Relaxed surfaces of TiO2 (Cmce)

Miller indices refer to the conventional cell with roughly a = 3.8 Å, b = 12.2 Å, c = 25.0 Å. A slab's termination, or an adsorbate's site, needn't be the most stable one. Unless it was free, the lattice is the bulk crystal's, which may come from another functional.

A (001) slab (64 O and 32 Ti atoms), relaxed in r2SCAN with the first 52 atoms held:
96
Lattice="3.7526 0 0 1.8763 6.0943 0 0 0 62.702" pbc="T T F"
O 1.876 3.078 17.9
O 3.753 4.879 17.908
O 3.753 3.078 19.84
O 1.876 4.879 19.831
O 1.876 0.946 19.901
Ti 1.876 2.708 20.172
Ti 3.753 5.257 20.186
O 1.876 2.718 21.992
O 3.753 5.24 21.97
Ti 1.876 2.813 23.771
Ti 3.753 5.265 23.797
O 1.876 4.812 23.889
O 3.753 3.165 24.164
O 1.876 0.967 24.257
O 3.753 5.127 25.963
O 1.876 2.929 26.056
O 3.753 1.282 26.332
Ti 1.876 0.829 26.424
Ti 3.753 3.282 26.449
O 3.753 3.377 28.229
O 1.876 0.855 28.251
Ti 1.876 0.837 30.035
Ti 3.753 3.386 30.048
O 3.753 5.149 30.32
O 3.753 1.216 30.389
O 1.876 3.016 30.381
O 1.876 1.216 32.313
O 3.753 3.016 32.321
O 1.876 5.149 32.382
Ti 3.753 0.837 32.667
Ti 1.876 3.386 32.654
O 3.753 0.855 34.451
O 1.876 3.377 34.473
Ti 3.753 0.829 36.278
Ti 1.876 3.282 36.253
O 1.876 1.282 36.37
O 3.753 2.929 36.646
O 1.876 5.127 36.738
O 3.753 0.967 38.445
O 1.876 3.165 38.538
O 3.753 4.812 38.813
Ti 3.753 2.813 38.931
Ti 1.876 5.265 38.905
O 3.753 2.718 40.71
O 1.876 5.24 40.732
Ti 3.753 2.708 42.53
Ti 1.876 5.257 42.516
O 3.753 0.946 42.801
O 1.876 3.078 42.862
O 3.753 4.879 42.871
O 3.753 3.078 44.802
O 1.876 4.879 44.794
O 1.876 5.13 7.187
O 1.876 1.296 7.363
O 3.753 2.91 7.419
Ti 3.753 0.818 7.711
Ti 1.876 3.369 7.714
O 3.753 0.695 9.483
O 1.876 3.496 9.519
Ti 3.753 0.824 11.303
Ti 1.876 3.297 11.29
O 1.876 1.296 11.37
O 3.753 2.928 11.669
O 1.876 5.134 11.802
O 3.753 0.973 13.476
O 1.876 3.166 13.569
O 3.753 4.815 13.855
Ti 1.876 5.273 13.942
Ti 3.753 2.817 13.968
O 3.753 2.717 15.746
O 1.876 5.242 15.771
Ti 3.753 2.709 17.567
Ti 1.876 5.258 17.554
O 3.753 0.947 17.839
O 1.876 0.947 44.863
Ti 1.876 2.709 45.135
Ti 3.753 5.258 45.148
O 3.753 5.242 46.931
O 1.876 2.717 46.956
Ti 1.876 2.817 48.734
O 1.876 4.815 48.847
Ti 3.753 5.273 48.76
O 3.753 3.166 49.133
O 1.876 0.973 49.226
O 3.753 5.134 50.899
O 1.876 2.928 51.033
O 3.753 1.296 51.332
Ti 1.876 0.824 51.399
Ti 3.753 3.297 51.412
O 1.876 0.695 53.219
O 3.753 3.496 53.183
Ti 1.876 0.818 54.991
Ti 3.753 3.369 54.988
O 3.753 1.296 55.339
O 1.876 2.91 55.283
O 3.753 5.13 55.515
